Relaxed surfaces of ZrSc4N4 (C2/m)

Miller indices refer to the conventional cell with roughly a = 5.6 Å, b = 9.6 Å, c = 13.2 Å, beta = 98.0°. A slab's termination, or an adsorbate's site, needn't be the most stable one. Unless it was free, the lattice is the bulk crystal's, which may come from another functional.

A (133) slab (60 N, 60 Sc and 15 Zr atoms), relaxed in r2SCAN:
135
Lattice="9.6108 0 0 3.2124 16.0312 0 0 0 24.2767" pbc="T T F"
Sc 1.599 1.626 7.528
N 3.223 3.2 7.535
N 9.592 3.219 7.488
Sc 4.7 1.499 7.642
Zr 8.111 4.883 7.569
N 6.427 6.394 7.602
N 9.619 6.416 7.564
Sc 11.21 11.255 7.572
N 3.225 16.029 7.645
N 6.39 16.008 7.632
N 9.604 15.998 7.631
Sc 8.096 1.512 7.662
Zr 1.557 4.743 7.712
Zr 4.868 4.804 7.696
Sc 8.014 8 7.716
Sc 4.901 8.105 7.669
Sc 11.146 8.143 7.695
N 3.204 9.612 7.654
N 6.406 9.616 7.674
N 9.639 9.642 7.683
Sc 8.115 11.141 7.707
Sc 4.695 11.168 7.699
N 3.195 12.792 7.66
N 9.618 12.795 7.653
Sc 11.213 14.373 7.701
Sc 4.737 14.539 7.684
Sc 8.101 14.467 7.654
Sc 6.399 0.003 9.792
N 4.783 1.562 9.815
N 8.016 1.569 9.822
Zr 3.243 3.237 9.801
Sc 6.418 9.637 9.82
N 4.797 11.219 9.848
N 4.803 14.424 9.836
N 8.012 14.404 9.829
Zr 6.345 3.129 9.938
Zr 9.615 3.224 9.86
N 1.62 4.844 9.869
N 4.833 4.838 9.857
Sc 6.362 6.478 9.896
Sc 9.686 6.455 9.876
N 4.824 8.032 9.863
N 8.019 8.008 9.874
N 11.22 8.041 9.855
Sc 3.277 9.549 9.9
Sc 9.542 9.568 9.924
N 8.017 11.213 9.861
Sc 6.413 12.787 9.948
Sc 3.262 12.861 9.867
Sc 9.555 12.893 9.896
N 11.208 14.399 9.852
Sc 6.486 15.957 9.889
Sc 12.736 15.967 9.89
Sc 3.216 6.393 9.95
Zr 8.064 1.652 12.049
Sc 4.797 14.44 12.034
Zr 4.806 1.6 12.138
Sc 1.539 4.876 12.118
Sc 4.892 4.86 12.111
N 6.42 6.431 12.146
N 9.626 6.432 12.15
Sc 8.091 7.934 12.142
Sc 11.217 8.039 12.053
N 3.21 9.611 12.135
N 9.614 9.62 12.142
Sc 4.733 11.297 12.135
Sc 8.086 11.263 12.123
N 3.198 12.799 12.127
N 6.404 12.8 12.13
N 9.609 12.809 12.122
N 3.207 15.999 12.101
N 6.397 15.981 12.111
Zr 1.548 1.547 12.228
N 9.616 3.231 12.176
N 6.426 3.25 12.165
Sc 8.027 4.791 12.243
N 3.214 6.422 12.155
Sc 4.738 7.968 12.153
Sc 11.218 11.192 12.223
Sc 7.932 14.371 12.166
Sc 11.285 14.355 12.159
Zr 3.266 0.071 14.339
Sc 6.411 6.443 14.329
Sc 9.608 12.838 14.327
Sc 6.338 3.273 14.388
Sc 9.699 3.264 14.387
N 1.616 4.832 14.424
N 4.812 4.827 14.448
N 8.021 4.807 14.441
Sc 3.269 6.337 14.38
Sc 9.562 6.37 14.41
N 4.806 8.017 14.416
N 8.027 8.011 14.429
Sc 3.281 9.662 14.353
Sc 9.547 9.682 14.376
N 4.805 11.223 14.403
N 8 11.198 14.414
N 11.215 11.19 14.422
Sc 3.138 12.776 14.401
Sc 6.462 12.753 14.381
N 7.99 14.393 14.42
N 11.204 14.387 14.408
Zr 3.208 16.007 14.417
N 1.595 1.631 14.455
N 4.828 1.637 14.462
Sc 3.213 3.197 14.485
Sc 6.406 9.593 14.457
Zr 9.581 15.994 14.476
Sc 1.515 1.687 16.615
Sc 4.911 1.701 16.635
N 3.22 3.232 16.645
N 6.433 3.222 16.645
N 9.599 3.202 16.631
Sc 8.086 4.692 16.592
Sc 4.722 4.764 16.623
Sc 1.611 4.857 16.576
N 3.206 6.436 16.623
N 9.629 6.439 16.617
Sc 4.709 8.09 16.57
Sc 8.128 8.063 16.578
N 3.185 9.589 16.594
N 6.418 9.615 16.603
N 9.62 9.619 16.623
Sc 7.923 11.126 16.608
Sc 11.288 11.088 16.582
Sc 4.809 11.23 16.56
Zr 7.956 14.426 16.581
Zr 11.266 14.488 16.565
N 6.389 0 16.742
Sc 8.012 1.574 16.749
Sc 1.614 7.975 16.705
N 3.205 12.814 16.712
N 6.396 12.837 16.674
Zr 4.713 14.348 16.708
N 3.231 16.011 16.789

A (10-2) slab (60 N, 60 Sc and 15 Zr atoms), relaxed in r2SCAN:
135
Lattice="9.6114 0 0 0 16.0391 0 0 0 24.2803" pbc="T T F"
N 1.631 4.816 7.517
N 7.98 4.816 7.517
N 1.624 1.583 7.605
N 7.988 1.583 7.605
Sc 0 6.383 7.593
N 4.806 8.05 7.629
Sc 0 12.817 7.564
Sc 0 0.004 7.731
Zr 0 3.24 7.702
Zr 3.042 3.189 7.665
Zr 6.57 3.189 7.665
Sc 3.118 6.514 7.677
Sc 6.494 6.514 7.677
N 1.596 8.031 7.666
N 8.015 8.031 7.666
Sc 0 9.624 7.735
Sc 3.12 9.564 7.668
Sc 6.491 9.564 7.668
N 1.607 11.248 7.663
N 8.004 11.248 7.663
Sc 3.1 12.873 7.706
Sc 6.512 12.873 7.706
N 1.599 14.404 7.67
N 4.806 14.441 7.657
N 8.013 14.404 7.67
Sc 3.126 15.928 7.664
Sc 6.485 15.928 7.664
N 3.191 6.449 9.839
N 6.421 6.449 9.839
Sc 4.806 8.018 9.791
N 3.207 9.638 9.847
N 6.405 9.638 9.847
Sc 4.806 14.424 9.787
Sc 1.662 1.529 9.874
Sc 7.949 1.529 9.874
N 3.196 3.164 9.858
N 6.416 3.164 9.858
Zr 1.678 4.796 9.879
Zr 4.806 4.811 9.853
Zr 7.933 4.796 9.879
Sc 1.66 8.082 9.914
Sc 7.951 8.082 9.914
N 0 9.653 9.863
Sc 1.66 11.182 9.87
Sc 7.951 11.182 9.87
N 3.194 12.826 9.859
N 6.418 12.826 9.859
Sc 1.654 14.466 9.92
Sc 7.957 14.466 9.92
N 0 16.016 9.871
N 3.201 16.003 9.856
N 6.41 16.003 9.856
Sc 4.806 1.589 9.958
Sc 4.806 11.221 9.982
Sc 0 9.614 12.038
Sc 0 16.025 12.041
N 1.601 1.566 12.141
N 8.01 1.566 12.141
Sc 3.132 3.123 12.109
Sc 6.479 3.123 12.109
Zr 0 6.405 12.14
Zr 3.085 6.405 12.14
Zr 6.526 6.405 12.14
N 1.613 8.056 12.125
N 7.999 8.056 12.125
N 1.601 11.245 12.139
N 8.01 11.245 12.139
N 4.806 11.253 12.13
Sc 3.134 12.781 12.123
Sc 6.477 12.781 12.123
N 1.609 14.425 12.14
N 8.003 14.425 12.14
Sc 3.134 0.03 12.157
Sc 6.477 0.03 12.157
N 4.806 1.557 12.151
Sc 0 3.196 12.242
N 1.613 4.754 12.156
N 7.999 4.754 12.156
Sc 3.132 9.687 12.171
Sc 6.479 9.687 12.171
Sc 0 12.824 12.239
Sc 4.806 1.589 14.299
Sc 4.806 11.221 14.323
Sc 1.66 1.628 14.411
Sc 7.951 1.628 14.411
N 0 3.158 14.418
N 3.207 3.172 14.434
N 6.405 3.172 14.434
Sc 1.66 4.728 14.366
Sc 7.951 4.728 14.366
N 3.191 6.361 14.441
N 6.421 6.361 14.441
Zr 1.678 8.014 14.401
Zr 4.806 7.999 14.427
Zr 7.933 8.014 14.401
N 3.196 9.646 14.422
N 6.416 9.646 14.422
Sc 1.662 11.282 14.406
Sc 7.949 11.282 14.406
N 0 12.833 14.409
N 3.201 12.846 14.424
N 6.41 12.846 14.424
Sc 1.654 14.383 14.36
Sc 7.957 14.383 14.36
N 3.194 16.023 14.422
N 6.418 16.023 14.422
Sc 4.806 4.792 14.489
Sc 4.806 14.426 14.493
Sc 0 3.186 16.545
Sc 0 12.806 16.549
N 1.607 1.562 16.617
N 8.004 1.562 16.617
Sc 3.12 3.246 16.613
Sc 6.491 3.246 16.613
N 1.596 4.779 16.614
N 8.015 4.779 16.614
Sc 3.118 6.296 16.603
Sc 6.494 6.296 16.603
Zr 0 9.571 16.579
Zr 3.042 9.621 16.615
Zr 6.57 9.621 16.615
Sc 3.126 12.921 16.616
Sc 6.485 12.921 16.616
N 1.599 14.446 16.61
N 4.806 14.408 16.623
N 8.013 14.446 16.61
Sc 3.1 15.977 16.574
Sc 6.512 15.977 16.574
N 4.806 4.76 16.652
Sc 0 6.427 16.687
N 1.624 11.227 16.676
N 7.988 11.227 16.676
Sc 0 16.033 16.716
N 1.631 7.994 16.763
N 7.98 7.994 16.763
